Relaxed structures from a DFT study of the Si vacancy at the 30° Shockley partial in Si (Fd-3m)

They can include metastable forms and reference structures, such as a clean host or a free molecule. Learned potentials proposed many of the starting structures, and made any amorphous part.

The defect in the perfect supercell (Si575, charge +2), relaxed in r2SCAN:
575
Lattice="20.0042 -18.8602 0 20.0042 18.8602 0 0 0 15.3993" pbc="T T T"
Si 20.008 -16.501 0
Si 22.232 -15.716 -0.001
Si 15.561 -13.36 -0.001
Si 22.23 -13.358 -0.001
Si 17.785 -12.574 0
Si 24.456 -12.573 -0.001
Si 11.116 -10.218 -0.001
Si 17.785 -10.216 -0.001
Si 13.338 -9.432 -0.001
Si 20.008 -9.429 -0.001
Si 26.683 -9.428 0.001
Si 13.338 -7.074 -0.001
Si 20.008 -7.071 -0.001
Si 8.892 -6.289 0
Si 15.561 -6.288 -0.001
Si 22.232 -6.284 -0.001
Si 8.892 -3.932 -0.001
Si 15.56 -3.93 -0.001
Si 22.226 -3.927 -0.001
Si 28.885 -3.921 0.001
Si 35.573 -3.919 0.008
Si 31.116 -3.177 0.004
Si 4.449 -3.144 -0.001
Si 11.115 -3.147 -0.001
Si 17.782 -3.142 -0.001
Si 24.448 -3.14 0
Si 4.447 -0.787 -0.001
Si 11.114 -0.789 -0.001
Si 17.781 -0.784 -0.001
Si 24.448 -0.783 -0.001
Si 37.79 -0.782 0.002
Si 0.006 0.003 -0.001
Si 6.67 -0.002 -0.001
Si 13.336 -0.004 -0.001
Si 20.004 0.001 -0.001
Si 26.67 0.002 0.001
Si 33.344 -0.008 0.003
Si 6.669 2.356 -0.001
Si 13.337 2.354 -0.001
Si 20.005 2.358 0
Si 26.671 2.359 0
Si 33.343 2.357 -0.001
Si 15.558 3.14 -0.001
Si 22.227 3.144 0
Si 28.895 3.139 0
Si 35.567 3.14 0
Si 8.89 5.497 0.001
Si 15.561 5.499 -0.001
Si 22.228 5.501 0
Si 28.897 5.499 -0.001
Si 11.113 6.274 -0.001
Si 17.783 6.284 -0.001
Si 24.45 6.286 0
Si 31.12 6.284 0
Si 11.109 8.632 0.006
Si 17.788 8.64 -0.001
Si 24.451 8.643 0
Si 20.008 9.43 -0.001
Si 26.674 9.428 0
Si 13.337 11.787 0.001
Si 20.007 11.786 0
Si 26.673 11.785 0
Si 22.229 12.575 0
Si 22.23 14.931 0
Si 17.794 15.723 0
Si 18.898 -15.715 1.925
Si 18.897 -13.358 1.924
Si 25.561 -13.362 1.925
Si 14.451 -12.575 1.924
Si 21.12 -12.572 1.924
Si 14.451 -10.217 1.924
Si 21.12 -10.215 1.923
Si 27.783 -10.222 1.928
Si 10.004 -9.433 1.925
Si 16.674 -9.43 1.924
Si 23.345 -9.429 1.924
Si 10.003 -7.075 1.925
Si 16.674 -7.073 1.924
Si 23.351 -7.073 1.917
Si 30.002 -7.08 1.933
Si 12.226 -6.289 1.925
Si 18.896 -6.285 1.924
Si 25.579 -6.282 1.921
Si 32.211 -6.273 1.901
Si 5.558 -3.931 1.924
Si 12.226 -3.931 1.924
Si 18.893 -3.927 1.924
Si 25.56 -3.927 1.924
Si 32.235 -3.921 1.935
Si 7.781 -3.146 1.924
Si 14.448 -3.145 1.924
Si 21.116 -3.141 1.924
Si 27.779 -3.139 1.931
Si 34.456 -3.138 1.929
Si 1.113 -0.785 1.925
Si 7.78 -0.788 1.924
Si 14.448 -0.787 1.924
Si 21.115 -0.784 1.924
Si 27.783 -0.784 1.924
Si 34.458 -0.782 1.929
Si 3.337 -0.001 1.924
Si 10.003 -0.003 1.923
Si 16.669 0 1.924
Si 23.337 0.002 1.925
Si 30.008 -0.014 1.923
Si 36.68 0.003 1.926
Si 3.335 2.357 1.924
Si 10.002 2.355 1.924
Si 16.67 2.359 1.924
Si 23.338 2.359 1.925
Si 30.012 2.351 1.919
Si 36.679 2.36 1.926
Si 5.558 3.141 1.924
Si 12.225 3.138 1.923
Si 18.893 3.143 1.925
Si 25.561 3.144 1.925
Si 32.232 3.14 1.925
Si 12.223 5.496 1.925
Si 18.894 5.501 1.925
Si 25.561 5.501 1.925
Si 32.232 5.5 1.924
Si 7.779 6.282 1.925
Si 14.439 6.294 1.913
Si 21.116 6.287 1.925
Si 27.785 6.284 1.925
Si 21.117 8.643 1.925
Si 27.785 8.642 1.925
Si 14.446 8.662 1.921
Si 10 9.425 1.927
Si 16.668 9.432 1.915
Si 23.339 9.43 1.925
Si 16.653 11.784 1.922
Si 23.338 11.786 1.925
Si 18.884 12.579 1.913
Si 25.562 12.572 1.925
Si 18.896 14.934 1.926
Si 21.12 15.718 1.924
Si 20.007 -16.501 3.85
Si 22.23 -15.717 3.849
Si 15.563 -13.357 3.85
Si 22.228 -13.36 3.849
Si 17.786 -12.572 3.849
Si 24.451 -12.575 3.849
Si 11.117 -10.218 3.849
Si 17.786 -10.215 3.849
Si 24.45 -10.218 3.849
Si 13.34 -9.432 3.849
Si 20.009 -9.429 3.848
Si 26.672 -9.432 3.85
Si 13.34 -7.074 3.849
Si 20.012 -7.072 3.846
Si 8.89 -6.29 3.85
Si 15.563 -6.287 3.849
Si 22.237 -6.284 3.846
Si 8.891 -3.932 3.849
Si 15.56 -3.929 3.849
Si 22.228 -3.928 3.848
Si 4.447 -3.145 3.849
Si 11.114 -3.146 3.849
Si 17.782 -3.141 3.85
Si 24.449 -3.141 3.85
Si 4.446 -0.787 3.849
Si 11.114 -0.788 3.849
Si 17.781 -0.782 3.85
Si 24.45 -0.785 3.848
Si 0.004 0.002 3.85
Si 6.669 -0.003 3.849
Si 13.336 -0.003 3.848
Si 20.004 0.001 3.85
Si 6.668 2.354 3.849
Si 13.335 2.356 3.849
Si 20.004 2.359 3.85
Si 26.674 2.358 3.849
Si 8.891 3.139 3.849
Si 15.554 3.149 3.845
Si 28.898 3.136 3.847
Si 8.889 5.496 3.85
Si 15.555 5.512 3.845
Si 28.899 5.496 3.847
Si 11.111 6.281 3.849
Si 17.778 6.289 3.847
Si 31.121 6.284 3.849
Si 17.779 8.646 3.849
Si 13.328 9.432 3.845
Si 20.001 9.432 3.847
Si 13.344 11.783 3.843
Si 19.993 11.787 3.846
Si 15.555 12.582 3.846
Si 22.22 12.575 3.845
Si 22.228 14.932 3.85
Si 26.674 -7.075 3.85
Si 28.892 -6.283 3.854
Si 28.895 -3.928 3.85
Si 35.568 -3.922 3.853
Si 31.114 -3.139 3.856
Si 31.122 -0.784 3.851
Si 37.79 -0.782 3.851
Si 26.672 0.002 3.85
Si 33.343 0.003 3.852
Si 33.345 2.36 3.851
Si 22.227 3.144 3.85
Si 35.567 3.146 3.85
Si 22.227 5.502 3.85
Si 24.45 6.287 3.85
Si 11.11 8.637 3.85
Si 24.45 8.643 3.85
Si 26.673 9.426 3.85
Si 26.671 11.784 3.851
Si 17.786 15.721 3.85
Si 18.897 -15.715 5.774
Si 18.896 -13.358 5.774
Si 25.561 -13.362 5.774
Si 14.451 -12.573 5.774
Si 21.118 -12.573 5.774
Si 14.452 -10.215 5.774
Si 21.118 -10.216 5.774
Si 27.782 -10.221 5.773
Si 10.005 -9.433 5.774
Si 16.675 -9.429 5.774
Si 23.34 -9.43 5.773
Si 10.004 -7.075 5.774
Si 16.678 -7.072 5.774
Si 23.341 -7.073 5.773
Si 30.006 -7.077 5.773
Si 12.227 -6.289 5.774
Si 18.902 -6.285 5.774
Si 25.561 -6.284 5.773
Si 32.221 -6.28 5.773
Si 5.557 -3.932 5.774
Si 12.226 -3.931 5.774
Si 18.895 -3.928 5.773
Si 25.561 -3.928 5.774
Si 32.233 -3.926 5.775
Si 7.78 -3.147 5.774
Si 14.449 -3.145 5.773
Si 21.117 -3.142 5.773
Si 27.781 -3.14 5.774
Si 34.454 -3.138 5.775
Si 1.114 -0.785 5.774
Si 7.779 -0.789 5.774
Si 14.447 -0.786 5.773
Si 21.117 -0.785 5.774
Si 27.784 -0.784 5.774
Si 34.456 -0.782 5.775
Si 3.337 -0.001 5.774
Si 10.002 -0.004 5.773
Si 16.667 0.006 5.773
Si 23.339 0.001 5.774
Si 30.006 0.002 5.774
Si 36.678 0.003 5.775
Si 3.335 2.357 5.774
Si 10.001 2.353 5.773
Si 16.667 2.368 5.773
Si 23.34 2.358 5.774
Si 30.01 2.358 5.774
Si 36.678 2.36 5.775
Si 5.558 3.141 5.774
Si 12.223 3.139 5.773
Si 18.891 3.146 5.774
Si 25.562 3.143 5.774
Si 32.232 3.144 5.775
Si 12.222 5.496 5.773
Si 18.89 5.504 5.774
Si 25.563 5.5 5.774
Si 32.233 5.501 5.774
Si 7.779 6.283 5.773
Si 14.441 6.288 5.774
Si 21.113 6.289 5.774
Si 27.787 6.279 5.774
Si 14.446 8.646 5.774
Si 21.112 8.646 5.774
Si 27.787 8.639 5.774
Si 9.999 9.427 5.773
Si 16.666 9.433 5.774
Si 23.336 9.43 5.774
Si 16.669 11.788 5.774
Si 23.328 11.786 5.774
Si 18.89 12.578 5.774
Si 25.555 12.572 5.774
Si 18.896 14.935 5.775
Si 21.119 15.719 5.774
Si 20.007 -16.501 7.699
Si 22.23 -15.717 7.699
Si 15.563 -13.357 7.699
Si 22.228 -13.36 7.698
Si 17.786 -12.572 7.699
Si 24.451 -12.575 7.698
Si 11.117 -10.218 7.7
Si 17.786 -10.215 7.699
Si 24.45 -10.218 7.697
Si 13.34 -9.432 7.699
Si 20.009 -9.429 7.699
Si 26.672 -9.432 7.696
Si 13.34 -7.074 7.698
Si 20.012 -7.072 7.702
Si 26.673 -7.075 7.696
Si 8.891 -6.29 7.698
Si 15.563 -6.287 7.698
Si 22.237 -6.284 7.701
Si 28.891 -6.283 7.691
Si 8.891 -3.932 7.699
Si 15.56 -3.93 7.698
Si 22.228 -3.928 7.699
Si 28.895 -3.928 7.697
Si 35.568 -3.923 7.697
Si 4.447 -3.145 7.699
Si 11.114 -3.146 7.699
Si 17.782 -3.142 7.697
Si 24.449 -3.141 7.697
Si 31.114 -3.14 7.693
Si 4.446 -0.787 7.699
Si 11.114 -0.789 7.698
Si 17.781 -0.783 7.697
Si 24.45 -0.785 7.699
Si 31.122 -0.784 7.698
Si 37.79 -0.782 7.699
Si 0.004 0.002 7.699
Si 6.669 -0.003 7.699
Si 13.336 -0.003 7.698
Si 20.004 0.001 7.697
Si 26.672 0.002 7.698
Si 33.343 0.003 7.698
Si 6.668 2.354 7.698
Si 13.335 2.355 7.698
Si 20.004 2.359 7.698
Si 26.674 2.358 7.7
Si 33.345 2.36 7.699
Si 8.891 3.138 7.698
Si 15.554 3.148 7.702
Si 22.227 3.144 7.698
Si 28.898 3.136 7.702
Si 35.567 3.146 7.699
Si 8.889 5.495 7.697
Si 15.555 5.511 7.702
Si 22.227 5.501 7.698
Si 28.899 5.496 7.702
Si 11.111 6.281 7.698
Si 17.778 6.289 7.701
Si 24.45 6.286 7.698
Si 31.121 6.284 7.7
Si 11.109 8.637 7.695
Si 17.779 8.646 7.699
Si 24.45 8.643 7.698
Si 13.327 9.431 7.702
Si 20.001 9.432 7.701
Si 26.674 9.427 7.698
Si 13.344 11.782 7.704
Si 19.992 11.787 7.703
Si 26.671 11.784 7.697
Si 15.555 12.582 7.703
Si 22.22 12.575 7.703
Si 22.228 14.932 7.699
Si 17.786 15.721 7.699
Si 18.898 -15.715 9.624
Si 18.897 -13.358 9.624
Si 25.561 -13.362 9.622
Si 14.451 -12.575 9.624
Si 21.121 -12.572 9.624
Si 14.451 -10.217 9.624
Si 21.12 -10.215 9.624
Si 27.783 -10.222 9.618
Si 10.004 -9.433 9.624
Si 16.674 -9.43 9.624
Si 23.345 -9.429 9.623
Si 10.003 -7.075 9.623
Si 16.674 -7.073 9.624
Si 23.35 -7.073 9.63
Si 30 -7.081 9.612
Si 12.226 -6.289 9.623
Si 18.896 -6.285 9.623
Si 25.579 -6.282 9.626
Si 32.208 -6.273 9.644
Si 5.558 -3.931 9.623
Si 12.226 -3.931 9.623
Si 18.893 -3.927 9.623
Si 25.56 -3.927 9.624
Si 32.235 -3.92 9.615
Si 7.781 -3.146 9.624
Si 14.448 -3.145 9.623
Si 21.116 -3.141 9.623
Si 27.779 -3.139 9.616
Si 34.456 -3.138 9.62
Si 1.114 -0.785 9.624
Si 7.78 -0.788 9.623
Si 14.448 -0.788 9.623
Si 21.115 -0.784 9.623
Si 27.783 -0.783 9.624
Si 34.458 -0.781 9.62
Si 3.337 0 9.624
Si 10.003 -0.004 9.623
Si 16.669 0 9.622
Si 23.337 0.002 9.623
Si 30.009 -0.015 9.626
Si 36.68 0.003 9.623
Si 30.012 2.35 9.631
Si 3.335 2.357 9.623
Si 10.002 2.354 9.623
Si 16.671 2.359 9.623
Si 23.338 2.359 9.623
Si 36.679 2.36 9.623
Si 5.558 3.141 9.623
Si 12.225 3.138 9.624
Si 18.893 3.143 9.623
Si 25.561 3.144 9.623
Si 32.232 3.14 9.624
Si 12.223 5.496 9.622
Si 18.895 5.501 9.623
Si 25.562 5.501 9.623
Si 32.232 5.5 9.625
Si 7.779 6.282 9.622
Si 14.439 6.292 9.634
Si 21.116 6.286 9.623
Si 27.785 6.284 9.624
Si 21.117 8.643 9.623
Si 27.785 8.642 9.624
Si 14.447 8.66 9.624
Si 9.999 9.424 9.618
Si 16.668 9.431 9.633
Si 23.339 9.43 9.623
Si 16.653 11.783 9.626
Si 23.338 11.786 9.623
Si 18.883 12.579 9.636
Si 25.562 12.572 9.623
Si 18.896 14.934 9.623
Si 21.12 15.718 9.625
Si 20.008 -16.501 11.549
Si 22.232 -15.716 11.549
Si 15.561 -13.36 11.549
Si 22.23 -13.358 11.549
Si 17.785 -12.574 11.549
Si 24.456 -12.573 11.548
Si 11.116 -10.218 11.549
Si 17.785 -10.216 11.549
Si 24.453 -10.216 11.549
Si 13.338 -9.432 11.549
Si 20.009 -9.429 11.549
Si 26.683 -9.429 11.546
Si 13.338 -7.074 11.548
Si 20.008 -7.071 11.549
Si 8.892 -6.289 11.548
Si 15.561 -6.288 11.548
Si 22.232 -6.284 11.548
Si 28.934 -6.272 11.547
Si 8.892 -3.932 11.548
Si 15.56 -3.93 11.548
Si 22.226 -3.927 11.548
Si 28.885 -3.921 11.546
Si 35.571 -3.919 11.542
Si 31.117 -3.18 11.549
Si 4.449 -3.144 11.549
Si 11.115 -3.147 11.548
Si 17.782 -3.143 11.548
Si 24.448 -3.14 11.547
Si 4.447 -0.786 11.548
Si 11.114 -0.789 11.548
Si 17.781 -0.785 11.548
Si 24.448 -0.783 11.548
Si 37.79 -0.783 11.548
Si 0.006 0.002 11.549
Si 6.67 -0.002 11.549
Si 13.336 -0.004 11.548
Si 20.004 0.001 11.548
Si 26.67 0.002 11.548
Si 33.344 -0.008 11.547
Si 6.669 2.355 11.548
Si 13.337 2.354 11.548
Si 20.005 2.358 11.548
Si 26.671 2.359 11.549
Si 8.892 3.138 11.549
Si 15.558 3.14 11.548
Si 22.227 3.144 11.548
Si 28.895 3.139 11.549
Si 35.567 3.14 11.549
Si 8.89 5.496 11.546
Si 15.562 5.499 11.548
Si 22.228 5.501 11.548
Si 28.897 5.499 11.549
Si 11.113 6.273 11.548
Si 17.784 6.284 11.549
Si 24.45 6.286 11.548
Si 31.12 6.284 11.549
Si 11.107 8.63 11.539
Si 17.788 8.64 11.55
Si 24.451 8.643 11.548
Si 20.008 9.43 11.549
Si 26.674 9.428 11.549
Si 13.341 11.776 11.534
Si 20.007 11.786 11.549
Si 26.673 11.785 11.548
Si 22.23 12.575 11.548
Si 22.23 14.931 11.549
Si 17.792 15.722 11.55
Si 26.687 -7.077 11.562
Si 31.127 -0.794 11.563
Si 33.343 2.357 11.55
Si 13.318 9.43 11.579
Si 15.545 12.588 11.582
Si 18.894 -15.723 13.474
Si 18.893 -13.362 13.474
Si 25.568 -13.35 13.473
Si 14.45 -12.576 13.474
Si 21.119 -12.575 13.474
Si 14.45 -10.217 13.474
Si 21.117 -10.216 13.473
Si 27.791 -10.198 13.473
Si 10.004 -9.433 13.474
Si 16.673 -9.431 13.474
Si 23.344 -9.429 13.473
Si 10.003 -7.075 13.473
Si 16.673 -7.073 13.473
Si 23.341 -7.073 13.473
Si 30.031 -7.064 13.47
Si 12.226 -6.289 13.473
Si 18.896 -6.285 13.473
Si 25.57 -6.28 13.473
Si 5.559 -3.931 13.474
Si 12.226 -3.931 13.473
Si 18.893 -3.928 13.473
Si 25.557 -3.924 13.473
Si 32.226 -3.932 13.478
Si 34.453 -3.181 13.475
Si 7.782 -3.146 13.473
Si 14.448 -3.146 13.473
Si 21.115 -3.141 13.473
Si 27.778 -3.139 13.473
Si 1.116 -0.782 13.474
Si 7.78 -0.788 13.473
Si 14.448 -0.788 13.473
Si 21.115 -0.784 13.473
Si 27.778 -0.783 13.474
Si 34.438 -0.794 13.475
Si 3.341 0.003 13.474
Si 10.003 -0.004 13.473
Si 16.67 0 13.473
Si 23.337 0.002 13.473
Si 30.003 -0.008 13.474
Si 36.674 -0.014 13.474
Si 3.34 2.363 13.474
Si 10.002 2.354 13.473
Si 16.671 2.358 13.473
Si 23.338 2.359 13.474
Si 30.009 2.356 13.474
Si 36.67 2.351 13.474
Si 5.565 3.148 13.473
Si 12.225 3.136 13.473
Si 18.893 3.142 13.473
Si 25.56 3.144 13.474
Si 32.231 3.138 13.474
Si 12.225 5.495 13.473
Si 18.896 5.499 13.474
Si 25.561 5.501 13.474
Si 32.231 5.499 13.474
Si 7.796 6.294 13.473
Si 14.448 6.275 13.474
Si 21.117 6.286 13.474
Si 27.785 6.284 13.474
Si 14.46 8.633 13.474
Si 21.119 8.643 13.474
Si 27.785 8.642 13.474
Si 10.042 9.444 13.472
Si 16.677 9.426 13.474
Si 23.34 9.43 13.474
Si 16.684 11.781 13.474
Si 23.339 11.786 13.474
Si 18.904 12.578 13.474
Si 25.562 12.572 13.474
Si 18.899 14.934 13.474
Si 21.123 15.72 13.474
Si 24.453 -10.215 15.397
Si 26.689 -7.076 15.384
Si 28.936 -6.272 15.397
Si 31.127 -0.792 15.387
Si 8.892 3.138 15.398
Si 13.318 9.438 15.367
Si 15.545 12.589 15.367
